Relaxed structures: Pm-3m Ca3BiN(100) on I4/mmm Ca4As2O(001)

4 cells of Ca3BiN(100) on 5 of Ca4As2O(001), with [010] along [2-10]; the film is strained by +3.9% and +3.9% in the plane and −1.5% along its normal. The learned potential PET-MAD placed the film on the substrate, for up to three pairs of terminations. DFT then relaxed up to 6 Å on each side of the interface, with the rest of the substrate held and the rest of the film rigid, and the same atoms of each slab alone.

The strained slab of Pm-3m Ca3BiN(100) alone (20 Bi, 60 Ca and 20 N atoms), relaxed in r2SCAN+rVV10:
100
Lattice="4.5304 9.0607 0 -9.0607 4.5304 0 0 0 38.4" pbc="T T F"
Ca 2.207 4.705 7.316
Ca -2.316 6.965 7.316
N -0.466 5.493 7.383
N -5.005 7.763 7.382
Ca -1.311 3.569 7.479
Ca -5.845 5.837 7.478
Bi 0.763 2.06 9.485
Bi -3.765 4.328 9.482
Ca -0.078 5.92 9.593
Ca -4.607 8.188 9.589
Bi 3.142 6.74 9.741
Bi -1.388 9.005 9.739
Ca 1.881 9.886 9.722
Ca -2.651 12.153 9.721
Ca -1.401 3.336 11.891
Ca -5.93 5.602 11.89
Ca 1.983 4.422 11.972
N -0.291 5.554 12.006
Ca -2.547 6.689 11.972
N -4.821 7.819 12.005
Ca 4.246 8.959 12.011
N 1.969 10.079 11.981
Ca -0.286 11.223 12.011
N -2.561 12.344 11.98
Ca 0.839 7.811 12.112
Ca -3.693 10.076 12.111
Bi 0.846 2.159 14.399
Bi -3.685 4.424 14.399
Ca -0.287 5.557 14.399
Bi 3.111 6.689 14.399
Ca -4.817 7.822 14.399
Bi -1.42 8.954 14.399
Ca 1.978 10.087 14.399
Ca -2.552 12.352 14.399
Ca -1.42 3.292 16.8
Ca 1.978 4.424 16.8
Ca -5.95 5.557 16.8
N -0.287 5.557 16.8
Ca -2.552 6.689 16.8
N -4.817 7.822 16.8
Ca 0.846 7.822 16.8
Ca 4.243 8.954 16.8
Ca -3.685 10.087 16.8
N 1.978 10.087 16.8
Ca -0.287 11.22 16.8
N -2.552 12.352 16.8
Bi 0.846 2.159 19.201
Bi -3.685 4.424 19.201
Ca -0.287 5.557 19.201
Bi 3.111 6.689 19.201
Ca -4.817 7.822 19.201
Bi -1.42 8.954 19.201
Ca 1.978 10.087 19.201
Ca -2.552 12.352 19.201
Ca -1.42 3.292 21.603
Ca 1.978 4.424 21.603
Ca -5.95 5.557 21.603
N -0.287 5.557 21.603
Ca -2.552 6.689 21.603
N -4.817 7.822 21.603
Ca 0.846 7.822 21.603
Ca 4.243 8.954 21.603
Ca -3.685 10.087 21.603
N 1.978 10.087 21.603
Ca -0.287 11.22 21.603
N -2.552 12.352 21.603
Bi 0.846 2.159 24.004
Bi -3.685 4.424 24.004
Ca -0.287 5.557 24.004
Bi 3.111 6.689 24.004
Ca -4.817 7.822 24.004
Bi -1.42 8.954 24.004
Ca 1.978 10.087 24.004
Ca -2.552 12.352 24.004
Ca -1.43 3.271 26.281
Ca -5.96 5.536 26.281
Ca 1.985 4.434 26.393
N -0.292 5.551 26.426
Ca -2.546 6.699 26.393
N -4.822 7.816 26.426
Ca 4.238 8.939 26.418
N 1.972 10.08 26.373
Ca -0.293 11.204 26.418
N -2.559 12.345 26.373
Ca 0.866 7.863 26.504
Ca -3.664 10.128 26.504
Bi 0.868 2.206 28.646
Bi -3.662 4.471 28.646
Ca -0.385 5.355 28.683
Ca -4.916 7.62 28.683
Ca -2.366 1.396 28.805
Ca -6.896 3.661 28.805
Bi 3.061 6.603 28.94
Bi -1.469 8.868 28.94
Ca 0.991 8.126 30.986
N 1.929 10.004 31.031
Ca -3.539 10.391 30.986
N -2.601 12.269 31.031
Ca -0.122 0.226 31.08
Ca -4.653 2.491 31.08

The interface (30 As, 20 Bi, 120 Ca, 20 N and 15 O atoms), relaxed in r2SCAN+rVV10:
205
Lattice="4.5304 9.0607 0 -9.0607 4.5304 0 0 0 60.48" pbc="T T F"
Ca 0.002 0.004 6.995
Ca -4.529 4.535 6.995
Ca 0.001 4.535 6.995
Ca -4.529 9.065 6.995
Ca 0.002 9.065 6.995
As -2.268 2.263 7.401
As -6.798 6.793 7.401
As -2.268 6.793 7.401
As 2.263 6.793 7.401
As -2.268 11.324 7.401
Ca -0.003 2.265 9.515
Ca -6.798 4.53 9.512
O -4.531 4.529 9.465
Ca -2.268 4.53 9.512
O -0.001 4.529 9.465
Ca 2.263 4.53 9.512
Ca -4.533 6.795 9.515
Ca -0.003 6.795 9.515
O -4.531 9.06 9.465
Ca -2.268 9.061 9.512
O -0.001 9.06 9.465
Ca 2.263 9.061 9.512
O 4.53 9.06 9.465
Ca -4.533 11.326 9.515
Ca -0.003 11.326 9.515
As -2.265 2.265 11.613
As -6.796 6.795 11.613
As -2.265 6.795 11.613
As 2.265 6.795 11.613
As -2.265 11.326 11.613
Ca 0 0 12.142
Ca -4.53 4.53 12.142
Ca 0 4.53 12.142
Ca -4.53 9.061 12.142
Ca 0 9.061 12.142
Ca -2.265 2.265 14.558
Ca -6.796 6.795 14.558
Ca -2.265 6.795 14.558
Ca 2.265 6.795 14.558
Ca -2.265 11.326 14.558
As 0 0 15.087
As -4.53 4.53 15.087
As 0 4.53 15.087
As -4.53 9.061 15.087
As 0 9.061 15.087
Ca -4.53 2.265 17.19
O -2.265 2.265 17.19
Ca 0 2.265 17.19
Ca -6.796 4.53 17.19
Ca -2.265 4.53 17.19
Ca 2.265 4.53 17.19
O -6.796 6.795 17.19
Ca -4.53 6.795 17.19
O -2.265 6.795 17.19
Ca 0 6.795 17.19
O 2.265 6.795 17.19
Ca -2.265 9.061 17.19
Ca 2.265 9.061 17.19
Ca -4.53 11.326 17.19
O -2.265 11.326 17.19
As 0 0 19.292
As -4.53 4.53 19.292
As 0 4.53 19.292
As -4.53 9.061 19.292
As 0 9.061 19.292
Ca -2.265 2.265 19.822
Ca -6.796 6.795 19.822
Ca -2.265 6.795 19.822
Ca 2.265 6.795 19.822
Ca -2.265 11.326 19.822
Ca 0 0 22.237
Ca -4.53 4.53 22.237
Ca 0 4.53 22.237
Ca -4.53 9.061 22.237
Ca 0 9.061 22.237
As -2.265 2.265 22.766
As -6.796 6.795 22.766
As -2.265 6.795 22.766
As 2.265 6.795 22.766
As -2.265 11.326 22.766
O 4.524 9.051 24.578
Ca -6.844 4.528 24.794
Ca -2.277 4.56 24.83
Ca 0.033 6.801 24.844
Ca -2.269 9.044 24.841
O -4.515 9.06 24.843
Ca -0.036 11.304 24.787
Ca 0.015 2.231 24.851
O -4.549 4.516 24.859
O -0.008 4.532 24.882
Ca -4.56 6.804 24.887
Ca -6.771 9.067 24.867
Ca -4.526 11.339 24.902
Ca 2.326 9.017 24.968
O 0.027 9.056 24.979
As -6.831 6.811 26.883
As -2.265 11.265 26.9
As -2.289 2.304 26.957
As -2.23 6.779 27.02
As 2.266 6.755 27.1
Ca -4.707 4.384 27.289
Ca 0.016 4.561 27.29
Ca -0.027 9.069 27.427
Ca -4.362 9.154 27.567
Ca -8.532 4.402 28.138
Bi -1.247 2.503 29.65
Ca -2.713 5.733 29.817
Ca -6.889 7.542 29.782
Bi -5.809 4.617 30.137
Ca -2.505 11.241 31.812
Ca -3.727 3.114 31.939
N -7.05 8.015 32.041
Ca 2.097 9.037 32.001
Ca -5.779 10.174 31.999
Ca -8.175 5.416 32.104
N -2.341 5.808 32.057
Ca -0.238 4.479 32.162
Ca -4.738 6.779 32.247
Ca -1.368 8.002 32.22
N -0.178 10.053 32.18
N -4.786 12.38 32.159
Bi -1.349 2.224 34.424
Bi 0.936 6.749 34.412
Bi -5.866 4.486 34.531
Ca -2.489 5.574 34.476
Ca -7.032 7.904 34.475
Bi -3.623 9.032 34.488
Ca -0.223 10.193 34.491
Ca -4.727 12.342 34.481
Ca -3.613 3.35 36.874
Ca -0.215 4.483 36.874
Ca -8.143 5.615 36.874
N -2.481 5.615 36.874
Ca -4.746 6.748 36.874
N -7.011 7.881 36.874
Ca -1.348 7.881 36.874
Ca 2.05 9.013 36.874
Ca -5.878 10.146 36.874
N -0.215 10.146 36.874
Ca -2.481 11.278 36.874
N -4.746 12.411 36.874
Bi -1.348 2.218 39.276
Bi -5.878 4.483 39.276
Ca -2.481 5.615 39.276
Bi 0.917 6.748 39.276
Ca -7.011 7.881 39.276
Bi -3.613 9.013 39.276
Ca -0.215 10.146 39.276
Ca -4.746 12.411 39.276
Ca -3.613 3.35 41.677
Ca -0.215 4.483 41.677
Ca -8.143 5.615 41.677
N -2.481 5.615 41.677
Ca -4.746 6.748 41.677
N -7.011 7.881 41.677
Ca -1.348 7.881 41.677
Ca 2.05 9.013 41.677
Ca -5.878 10.146 41.677
N -0.215 10.146 41.677
Ca -2.481 11.278 41.677
N -4.746 12.411 41.677
Bi -1.348 2.218 44.078
Bi -5.878 4.483 44.078
Ca -2.481 5.615 44.078
Bi 0.917 6.748 44.078
Ca -7.011 7.881 44.078
Bi -3.613 9.013 44.078
Ca -0.215 10.146 44.078
Ca -4.746 12.411 44.078
Ca -3.613 3.35 46.48
Ca -0.215 4.483 46.48
Ca -8.143 5.615 46.48
N -2.481 5.615 46.48
Ca -4.746 6.748 46.48
N -7.011 7.881 46.48
Ca -1.348 7.881 46.48
Ca 2.05 9.013 46.48
Ca -5.878 10.146 46.48
N -0.215 10.146 46.48
Ca -2.481 11.278 46.48
N -4.746 12.411 46.48
Bi 0.914 6.744 48.84
Bi -3.616 9.009 48.84
Bi -1.35 2.216 48.897
Bi -5.881 4.481 48.897
Ca -2.45 5.672 48.853
Ca -6.98 7.937 48.853
Ca -0.243 10.088 48.9
Ca -4.774 12.353 48.9
Ca -3.576 3.422 51.051
Ca -8.107 5.687 51.051
N -2.523 5.537 51.161
N -7.053 7.802 51.161
Ca 2.008 8.928 51.201
Ca -2.523 11.193 51.201
N -0.098 10.38 51.361
N -4.628 12.645 51.361
Ca -0.175 4.561 51.452
Ca -4.706 6.827 51.452
Ca -1.482 7.607 51.499
Ca -6.013 9.872 51.499
Bi 1.036 6.979 53.546
Bi -3.494 9.245 53.546
Ca -0.374 9.839 53.557
Ca -4.904 12.104 53.557

The strained slab of Pm-3m Ca3BiN(100) alone (20 Bi, 60 Ca and 20 N atoms), relaxed in r2SCAN+rVV10:
100
Lattice="4.5304 9.0607 0 -9.0607 4.5304 0 0 0 38.4" pbc="T T F"
Bi -1.236 2.421 7.318
Bi -5.768 4.687 7.318
Ca -2.642 5.273 7.307
Ca -7.173 7.538 7.307
Ca -3.754 3.051 9.357
Ca -8.281 5.322 9.364
N -2.371 5.816 9.512
N -6.902 8.079 9.513
Ca 2.102 9.09 9.459
Ca -2.435 11.359 9.458
Ca -0.266 4.365 9.686
Ca -4.794 6.629 9.686
N -0.257 10.043 9.724
N -4.787 12.31 9.724
Ca -1.313 7.933 9.815
Ca -5.844 10.197 9.817
Bi -1.347 2.2 12.031
Bi -5.878 4.465 12.031
Ca -2.511 5.536 11.986
Bi 0.918 6.729 11.974
Ca -7.04 7.801 11.986
Bi -3.613 8.995 11.974
Ca -0.182 10.192 12.024
Ca -4.713 12.456 12.026
Ca -3.612 3.331 14.4
Ca -0.215 4.464 14.4
Ca -8.143 5.596 14.4
N -2.48 5.596 14.4
Ca -4.745 6.729 14.4
N -7.01 7.862 14.4
Ca -1.347 7.862 14.4
Ca 2.051 8.994 14.4
Ca -5.878 10.127 14.4
N -0.215 10.127 14.4
Ca -2.48 11.259 14.4
N -4.745 12.392 14.4
Bi -1.347 2.199 16.801
Bi -5.878 4.464 16.801
Ca -2.48 5.596 16.801
Bi 0.918 6.729 16.801
Ca -7.01 7.862 16.801
Bi -3.612 8.994 16.801
Ca -0.215 10.127 16.801
Ca -4.745 12.392 16.801
Ca -3.612 3.331 19.203
Ca -0.215 4.464 19.203
Ca -8.143 5.596 19.203
N -2.48 5.596 19.203
Ca -4.745 6.729 19.203
N -7.01 7.862 19.203
Ca -1.347 7.862 19.203
Ca 2.051 8.994 19.203
Ca -5.878 10.127 19.203
N -0.215 10.127 19.203
Ca -2.48 11.259 19.203
N -4.745 12.392 19.203
Bi -1.347 2.199 21.604
Bi -5.878 4.464 21.604
Ca -2.48 5.596 21.604
Bi 0.918 6.729 21.604
Ca -7.01 7.862 21.604
Bi -3.612 8.994 21.604
Ca -0.215 10.127 21.604
Ca -4.745 12.392 21.604
Ca -3.612 3.331 24.005
Ca -0.215 4.464 24.005
Ca -8.143 5.596 24.005
N -2.48 5.596 24.005
Ca -4.745 6.729 24.005
N -7.01 7.862 24.005
Ca -1.347 7.862 24.005
Ca 2.051 8.994 24.005
Ca -5.878 10.127 24.005
N -0.215 10.127 24.005
Ca -2.48 11.259 24.005
N -4.745 12.392 24.005
Bi -1.349 2.196 26.423
Bi -5.88 4.462 26.423
Ca -2.449 5.652 26.379
Bi 0.915 6.725 26.366
Ca -6.979 7.918 26.379
Bi -3.616 8.99 26.366
Ca -0.243 10.069 26.426
Ca -4.773 12.334 26.426
Ca -3.576 3.403 28.577
Ca -8.106 5.668 28.577
N -2.522 5.518 28.687
N -7.052 7.783 28.687
Ca 2.008 8.909 28.727
Ca -2.522 11.174 28.727
N -0.097 10.361 28.886
N -4.628 12.626 28.886
Ca -0.174 4.542 28.978
Ca -4.705 6.807 28.978
Ca -1.482 7.588 29.025
Ca -6.012 9.853 29.025
Bi 1.037 6.96 31.072
Bi -3.493 9.226 31.072
Ca -0.373 9.82 31.083
Ca -4.904 12.085 31.083
